Relaxed crystal structures

Al15Ge16O45(BO3) (P3), relaxed in r2SCAN:
{"group": "P3", "cell": {"a": 9.63, "c": 11.623}, "sites": [["Al", "1a", 0, 0, 0], ["Al", "1a", 0, 0, 0.4981], ["Al", "1b", "1/3", "2/3", 0.0013], ["Al", "3d", 0.0062, 0.5086, 0.491], ["Al", "3d", 0.3337, 0.1672, 0.9996], ["Al", "3d", 0.3347, 0.1631, 0.4996], ["Al", "3d", 0.5, 0.4999, 0.9999], ["Ge", "1c", "2/3", "1/3", 0.1449], ["Ge", "1c", "2/3", "1/3", 0.3525], ["Ge", "1c", "2/3", "1/3", 0.6423], ["Ge", "1c", "2/3", "1/3", 0.852], ["Ge", "3d", 0.1565, 0.8286, 0.65], ["Ge", "3d", 0.1617, 0.8282, 0.3544], ["Ge", "3d", 0.1652, 0.332, 0.147], ["Ge", "3d", 0.1663, 0.8331, 0.857], ["B", "1b", "1/3", "2/3", 0.598], ["O", "3d", 0.0031, 0.3371, 0.4171], ["O", "3d", 0.1552, 0.6571, 0.4013], ["O", "3d", 0.1664, 0.0031, 0.5926], ["O", "3d", 0.1663, 0.5042, 0.088], ["O", "3d", 0.167, 0.006, 0.0876], ["O", "3d", 0.1671, 0.1573, 0.4119], ["O", "3d", 0.1667, 0.16, 0.9091], ["O", "3d", 0.167, 0.66, 0.9088], ["O", "3d", 0.1882, 0.5227, 0.6027], ["O", "3d", 0.3379, 0.3335, 0.088], ["O", "3d", 0.3397, 0.0064, 0.9087], ["O", "3d", 0.3414, 0.3328, 0.5896], ["O", "3d", 0.4943, 0.161, 0.0889], ["O", "3d", 0.4936, 0.3282, 0.4093], ["O", "3d", 0.4952, 0.1553, 0.5884], ["O", "3d", 0.4946, 0.3335, 0.9094]]}

Al15Ge16SbO48 (P312), relaxed in r2SCAN:
{"group": "P312", "cell": {"a": 9.729, "c": 11.622}, "sites": [["Al", "1a", 0, 0, 0], ["Al", "1b", 0, 0, 0.5], ["Al", "1c", "1/3", "2/3", 0], ["Al", "3j", 0.4999, 0.5001, 0], ["Al", "3j", 0.8332, 0.1668, 0], ["Al", "3k", 0.5047, 0.4953, 0.5], ["Al", "3k", 0.8342, 0.1658, 0.5], ["Ge", "2i", "2/3", "1/3", 0.1446], ["Ge", "2i", "2/3", "1/3", 0.3537], ["Ge", "6l", 0.1596, 0.3222, 0.6495], ["Ge", "6l", 0.1652, 0.3319, 0.1434], ["Sb", "1d", "1/3", "2/3", 0.5], ["O", "6l", 0.1396, 0.4858, 0.6053], ["O", "6l", 0.1647, 0.01, 0.5907], ["O", "6l", 0.1669, 0.0063, 0.0884], ["O", "6l", 0.1667, 0.5048, 0.0891], ["O", "6l", 0.3343, 0.0011, 0.4129], ["O", "6l", 0.3382, 0.0047, 0.9111], ["O", "6l", 0.495, 0.1616, 0.0892], ["O", "6l", 0.4956, 0.1661, 0.5888]]}

NiAl15Ge16O48 (C2), relaxed in r2SCAN:
{"group": "C2", "cell": {"a": 9.666, "b": 16.675, "c": 11.578, "beta": 90.23}, "sites": [["Ni", "2a", 0, 0, 0], ["Al", "2a", 0, 0.3323, 0], ["Al", "2a", 0, 0.4991, 0], ["Al", "2a", 0, 0.8335, 0], ["Al", "2b", 0, 0.331, 0.5], ["Al", "2b", 0, 0.4979, 0.5], ["Al", "2b", 0, 0.8313, 0.5], ["Al", "2b", 0, 0.9978, 0.5], ["Al", "4c", 0.25, 0.2478, 0.501], ["Al", "4c", 0.2498, 0.5811, 0.4998], ["Al", "4c", 0.2496, 0.5817, 0.0041], ["Al", "4c", 0.2496, 0.7493, 0.0001], ["Ge", "4c", 0.0002, 0.1642, 0.3545], ["Ge", "4c", 0.0004, 0.1657, 0.8542], ["Ge", "4c", 0.0009, 0.6649, 0.6458], ["Ge", "4c", 0.0015, 0.6664, 0.8543], ["Ge", "4c", 0.2478, 0.4152, 0.1473], ["Ge", "4c", 0.2491, 0.4141, 0.3547], ["Ge", "4c", 0.2485, 0.4165, 0.8548], ["Ge", "4c", 0.2498, 0.9148, 0.3541], ["O", "4c", 0.0758, 0.4152, 0.0905], ["O", "4c", 0.0771, 0.9162, 0.0909], ["O", "4c", 0.0778, 0.4145, 0.5903], ["O", "4c", 0.0786, 0.9145, 0.5892], ["O", "4c", 0.0842, 0.5802, 0.0905], ["O", "4c", 0.0864, 0.0783, 0.5899], ["O", "4c", 0.0862, 0.2504, 0.5904], ["O", "4c", 0.0863, 0.2516, 0.0898], ["O", "4c", 0.0864, 0.5785, 0.59], ["O", "4c", 0.0857, 0.7525, 0.0901], ["O", "4c", 0.0869, 0.7508, 0.5892], ["O", "4c", 0.0884, 0.0794, 0.0895], ["O", "4c", 0.1634, 0.0008, 0.4098], ["O", "4c", 0.1634, 0.328, 0.4115], ["O", "4c", 0.1635, 0.5004, 0.4108], ["O", "4c", 0.1634, 0.8285, 0.4091], ["O", "4c", 0.1639, 0.3297, 0.9104], ["O", "4c", 0.164, 0.5022, 0.9117], ["O", "4c", 0.1639, 0.8301, 0.9106], ["O", "4c", 0.1717, 0.0036, 0.9015], ["O", "4c", 0.1722, 0.1645, 0.4106], ["O", "4c", 0.1722, 0.1662, 0.9093], ["O", "4c", 0.1716, 0.6644, 0.4097], ["O", "4c", 0.1733, 0.6656, 0.9113]]}

Al15Ge16VO48 (P312), relaxed in r2SCAN:
{"group": "P312", "cell": {"a": 9.668, "c": 11.581}, "sites": [["Al", "1a", 0, 0, 0], ["Al", "1b", 0, 0, 0.5], ["Al", "1c", "1/3", "2/3", 0], ["Al", "3j", 0.5, 0.5, 0], ["Al", "3j", 0.8333, 0.1667, 0], ["Al", "3k", 0.5008, 0.4992, 0.5], ["Al", "3k", 0.8334, 0.1666, 0.5], ["Ge", "2i", "2/3", "1/3", 0.1456], ["Ge", "2i", "2/3", "1/3", 0.3542], ["Ge", "6l", 0.1647, 0.3295, 0.3533], ["Ge", "6l", 0.1662, 0.3329, 0.1451], ["V", "1d", "1/3", "2/3", 0.5], ["O", "6l", 0.1589, 0.4995, 0.5941], ["O", "6l", 0.1661, 0.0071, 0.5902], ["O", "6l", 0.1668, 0.0059, 0.0895], ["O", "6l", 0.1667, 0.5054, 0.0897], ["O", "6l", 0.3379, 0.0048, 0.4109], ["O", "6l", 0.3388, 0.0054, 0.9104], ["O", "6l", 0.4946, 0.1612, 0.0897], ["O", "6l", 0.4947, 0.1622, 0.5896]]}

Al15Ge16WO48 (P312), relaxed in r2SCAN:
{"group": "P312", "cell": {"a": 9.692, "c": 11.61}, "sites": [["Al", "1a", 0, 0, 0], ["Al", "1b", 0, 0, 0.5], ["Al", "1c", "1/3", "2/3", 0], ["Al", "3j", 0.5, 0.5, 0], ["Al", "3j", 0.8332, 0.1668, 0], ["Al", "3k", 0.5021, 0.4979, 0.5], ["Al", "3k", 0.8336, 0.1664, 0.5], ["Ge", "2i", "2/3", "1/3", 0.1452], ["Ge", "2i", "2/3", "1/3", 0.3541], ["Ge", "6l", 0.1628, 0.3257, 0.3518], ["Ge", "6l", 0.1657, 0.3323, 0.1442], ["W", "1d", "1/3", "2/3", 0.5], ["O", "6l", 0.1515, 0.4937, 0.5987], ["O", "6l", 0.1656, 0.0084, 0.5904], ["O", "6l", 0.1669, 0.0062, 0.0889], ["O", "6l", 0.1667, 0.505, 0.0893], ["O", "6l", 0.3368, 0.0037, 0.4116], ["O", "6l", 0.3386, 0.0052, 0.9107], ["O", "6l", 0.4948, 0.1614, 0.0895], ["O", "6l", 0.4951, 0.1635, 0.5893]]}

FeAl15Ge16O48 (P312), relaxed in r2SCAN:
{"group": "P312", "cell": {"a": 9.668, "c": 11.584}, "sites": [["Fe", "1a", 0, 0, 0], ["Al", "1b", 0, 0, 0.5], ["Al", "1c", "1/3", "2/3", 0], ["Al", "1d", "1/3", "2/3", 0.5], ["Al", "3j", 0.4999, 0.5001, 0], ["Al", "3j", 0.8324, 0.1676, 0], ["Al", "3k", 0.5001, 0.4999, 0.5], ["Al", "3k", 0.8333, 0.1667, 0.5], ["Ge", "2i", "2/3", "1/3", 0.1458], ["Ge", "2i", "2/3", "1/3", 0.3544], ["Ge", "6l", 0.1666, 0.3337, 0.3549], ["Ge", "6l", 0.1685, 0.3372, 0.8531], ["O", "6l", 0.1667, 0.0054, 0.4104], ["O", "6l", 0.1666, 0.5058, 0.4106], ["O", "6l", 0.1673, 0.5077, 0.9099], ["O", "6l", 0.1748, 0.0072, 0.9059], ["O", "6l", 0.338, 0.0044, 0.0893], ["O", "6l", 0.3387, 0.0054, 0.5896], ["O", "6l", 0.4946, 0.1612, 0.4103], ["O", "6l", 0.4956, 0.1614, 0.9104]]}

CoAl15Ge16O48 (P312), relaxed in r2SCAN:
{"group": "P312", "cell": {"a": 9.638, "c": 11.574}, "sites": [["Co", "1a", 0, 0, 0], ["Al", "1b", 0, 0, 0.5], ["Al", "1c", "1/3", "2/3", 0], ["Al", "1d", "1/3", "2/3", 0.5], ["Al", "3j", 0.5001, 0.4999, 0], ["Al", "3j", 0.834, 0.166, 0], ["Al", "3k", 0.5, 0.5, 0.5], ["Al", "3k", 0.8333, 0.1667, 0.5], ["Ge", "2i", "2/3", "1/3", 0.1457], ["Ge", "2i", "2/3", "1/3", 0.3541], ["Ge", "6l", 0.1658, 0.3332, 0.1458], ["Ge", "6l", 0.1667, 0.3333, 0.3542], ["O", "6l", 0.1667, 0.0056, 0.4102], ["O", "6l", 0.1667, 0.5054, 0.9101], ["O", "6l", 0.1667, 0.5057, 0.4101], ["O", "6l", 0.1676, 0.0073, 0.9084], ["O", "6l", 0.3392, 0.0059, 0.0897], ["O", "6l", 0.339, 0.0057, 0.5899], ["O", "6l", 0.4943, 0.161, 0.4101], ["O", "6l", 0.4941, 0.161, 0.9101]]}

Al15RhGe16O48 (P312), relaxed in r2SCAN:
{"group": "P312", "cell": {"a": 9.667, "c": 11.593}, "sites": [["Al", "1a", 0, 0, 0], ["Al", "1b", 0, 0, 0.5], ["Al", "1c", "1/3", "2/3", 0], ["Al", "3j", 0.5, 0.5, 0], ["Al", "3j", 0.8332, 0.1668, 0], ["Al", "3k", 0.5006, 0.4994, 0.5], ["Al", "3k", 0.8334, 0.1666, 0.5], ["Rh", "1d", "1/3", "2/3", 0.5], ["Ge", "2i", "2/3", "1/3", 0.1456], ["Ge", "2i", "2/3", "1/3", 0.3543], ["Ge", "6l", 0.1639, 0.329, 0.3528], ["Ge", "6l", 0.1661, 0.3328, 0.1449], ["O", "6l", 0.1561, 0.4988, 0.597], ["O", "6l", 0.166, 0.0071, 0.5902], ["O", "6l", 0.1668, 0.006, 0.0893], ["O", "6l", 0.1666, 0.5053, 0.0895], ["O", "6l", 0.3377, 0.0044, 0.4113], ["O", "6l", 0.3388, 0.0054, 0.9104], ["O", "6l", 0.4946, 0.1612, 0.0897], ["O", "6l", 0.4947, 0.1623, 0.5895]]}
